Relaxed surfaces of ScRu2B2 (Fddd)

Miller indices refer to the conventional cell with roughly a = 6.8 Å, b = 8.5 Å, c = 9.2 Å. A slab's termination, or an adsorbate's site, needn't be the most stable one. Unless it was free, the lattice is the bulk crystal's, which may come from another functional.

A (111) slab (12 B, 12 Ru and 6 Sc atoms), relaxed in r2SCAN:
30
Lattice="5.4528 0 0 -2.1276 5.3337 0 0 0 27.5802" pbc="T T F"
Sc 4.242 1.134 7.808
B 2.774 3.268 7.78
Ru 1.433 1.777 7.986
Ru -1.188 3.943 8.94
B 2.239 0.276 9.004
Ru 1.545 4.167 9.193
B 0.141 2.535 9.477
Ru 0.725 0.808 10.437
B 2.945 4.366 10.627
Sc 3.508 1.817 10.977
Sc 0.775 3.742 12.045
B 1.497 0.881 12.298
Ru 3.485 4.531 12.564
B 4.208 2.882 13.441
Ru 2.886 1.193 13.726
Ru 0.171 1.516 13.855
B 2.174 5.16 14.139
Ru 2.897 3.511 15.016
B 1.56 1.828 15.282
Sc 0.155 4.301 15.535
Sc 5.003 0.892 16.603
B 3.438 3.677 16.953
Ru 2.333 1.901 17.143
B 2.917 0.174 18.103
Ru -0.615 3.876 18.387
B 0.819 2.433 18.576
Ru 2.118 4.099 18.64
Ru 1.625 0.932 19.594
Sc 4.268 1.574 19.772
B -1.844 4.775 19.8

A (101) slab (16 B, 16 Ru and 8 Sc atoms), relaxed in r2SCAN:
40
Lattice="5.7424 0 0 0 8.5162 0 0 0 24.7026" pbc="T T F"
Ru 2.855 3.251 7.214
Ru 5.727 5.266 7.214
B 1.049 3.64 7.956
B 3.92 4.877 7.956
B 3.63 1.852 8.329
B 0.758 6.664 8.329
Sc 1.165 1.292 8.744
Sc 4.036 7.224 8.744
Ru 5.039 3.296 8.943
Ru 2.168 5.22 8.943
Ru 3.979 1.02 10.12
Ru 1.108 7.496 10.12
B 5.166 2.673 10.905
B 2.295 5.843 10.905
B 2.213 0.676 11.046
B 5.084 7.84 11.046
Sc 2.374 3.271 11.058
Sc 5.246 5.245 11.058
Ru 0.383 1.012 11.801
Ru 3.254 7.504 11.801
Ru 5.041 3.246 12.901
Ru 2.17 5.27 12.901
Sc 3.049 0.987 13.645
Sc 0.178 7.529 13.645
B 3.211 3.582 13.657
B 0.34 4.934 13.657
B 0.257 1.585 13.797
B 3.129 6.932 13.797
Ru 1.445 3.238 14.583
Ru 4.316 5.278 14.583
Ru 0.384 0.962 15.76
Ru 3.256 7.554 15.76
Sc 4.259 2.966 15.958
Sc 1.388 5.55 15.958
B 1.794 2.406 16.374
B 4.665 6.11 16.374
B 4.375 0.618 16.746
B 1.504 7.898 16.746
Ru 2.569 1.007 17.489
Ru 5.44 7.509 17.489

A (011) slab (32 B, 32 Ru and 16 Sc atoms), relaxed in r2SCAN:
80
Lattice="6.2853 0 0 0 13.6242 0 0 0 27.4282" pbc="T T F"
Sc 1.227 6.122 8.076
Sc 4.369 10.909 8.076
Ru 4.884 0.842 8.224
Ru 1.741 2.564 8.224
Ru 5.14 7.803 8.622
Ru 1.998 9.227 8.622
B 2.91 1.009 8.669
B 6.052 2.397 8.669
B 3.077 7.584 8.912
B 6.22 9.446 8.912
B 2.178 4.159 9.397
B 5.529 5.937 9.366
B 2.386 11.093 9.366
B 5.32 12.871 9.397
Ru 0.077 4.13 9.732
Ru 3.457 5.788 9.68
Ru 0.314 11.243 9.68
Ru 3.22 12.901 9.732
Sc 0.957 0.828 10.288
Sc 4.1 2.578 10.288
Sc 1.403 7.815 10.879
Sc 4.546 9.215 10.879
Ru 2.014 4.418 11.515
Ru 5.436 6.099 11.471
Ru 2.293 10.932 11.471
Ru 5.157 12.612 11.515
B 3.287 6.04 11.795
B 0.144 10.991 11.795
B 6.229 4.34 11.866
B 3.087 12.69 11.866
B 5.593 0.774 12.269
B 2.45 2.632 12.269
Ru 3.46 0.904 12.56
Ru 0.317 2.502 12.56
B 5.833 7.712 12.702
B 2.69 9.318 12.702
Ru 3.734 7.613 13.052
Ru 0.591 9.418 13.052
Sc 4.452 4.225 13.612
Sc 1.31 12.806 13.612
Sc 1.527 5.993 13.816
Sc 4.67 11.037 13.816
Ru 5.389 0.8 14.377
Ru 2.246 2.606 14.377
B 3.289 0.9 14.726
B 0.147 2.506 14.726
Ru 5.662 7.716 14.869
Ru 2.52 9.315 14.869
B 3.529 7.586 15.159
B 0.387 9.445 15.159
B 2.693 4.178 15.633
B 6.036 5.878 15.562
B 2.893 11.152 15.562
B 5.836 12.852 15.633
Ru 3.966 5.8 15.913
Ru 0.823 11.23 15.913
Ru 0.544 4.12 15.957
Ru 3.686 12.911 15.957
Sc 1.434 1.003 16.549
Sc 4.576 2.403 16.549
Sc 1.88 7.64 17.14
Sc 5.022 9.39 17.14
Ru 2.523 4.431 17.749
Ru 5.902 6.088 17.696
Ru 2.76 10.942 17.696
Ru 5.666 12.6 17.749
B 3.802 6.059 18.032
B 0.659 10.971 18.032
B 0.451 4.281 18.062
B 3.594 12.749 18.062
B 6.045 0.772 18.516
B 2.902 2.634 18.516
Ru 3.982 0.991 18.806
Ru 0.839 2.415 18.806
B 6.213 7.822 18.759
B 3.07 9.209 18.759
Ru 4.238 7.654 19.204
Ru 1.096 9.376 19.204
Sc 4.753 4.096 19.352
Sc 1.61 12.934 19.352

A (110) slab (16 B, 16 Ru and 8 Sc atoms), relaxed in r2SCAN:
40
Lattice="5.4528 0 0 0 9.2463 0 0 0 24.9786" pbc="T T F"
B 2.136 1.37 7.812
B 4.863 7.876 7.812
Ru 3.532 0.107 8.478
Ru 0.806 9.14 8.478
Ru 0.828 2.676 8.563
Sc 3.568 3.361 8.62
Sc 0.842 5.885 8.62
Ru 3.554 6.57 8.563
B 4.907 1.203 9.46
B 2.18 8.043 9.46
B 1.617 3.385 10.243
B 4.344 5.862 10.243
Sc 2.782 1.034 11.012
Sc 0.055 8.212 11.012
Ru 0.019 2.237 11.125
Ru 2.745 7.009 11.125
Ru 3.182 4.387 11.151
Ru 0.455 4.859 11.151
B 4.531 3.609 12.402
B 1.805 5.638 12.402
B 0.654 1.014 12.577
B 3.38 8.232 12.577
Ru 2.003 0.236 13.827
Ru 4.73 9.01 13.827
Ru 5.166 2.386 13.853
Ru 2.44 6.861 13.853
Sc 2.404 3.589 13.967
Sc 5.13 5.657 13.967
B 3.568 1.238 14.736
B 0.841 8.008 14.736
B 0.278 3.42 15.518
B 3.005 5.826 15.518
Sc 1.617 1.262 16.358
Ru 4.357 1.947 16.415
Ru 1.631 7.299 16.415
Sc 4.343 7.984 16.358
Ru 1.653 4.517 16.501
Ru 4.38 4.73 16.501
B 3.049 3.253 17.167
B 0.323 5.993 17.167
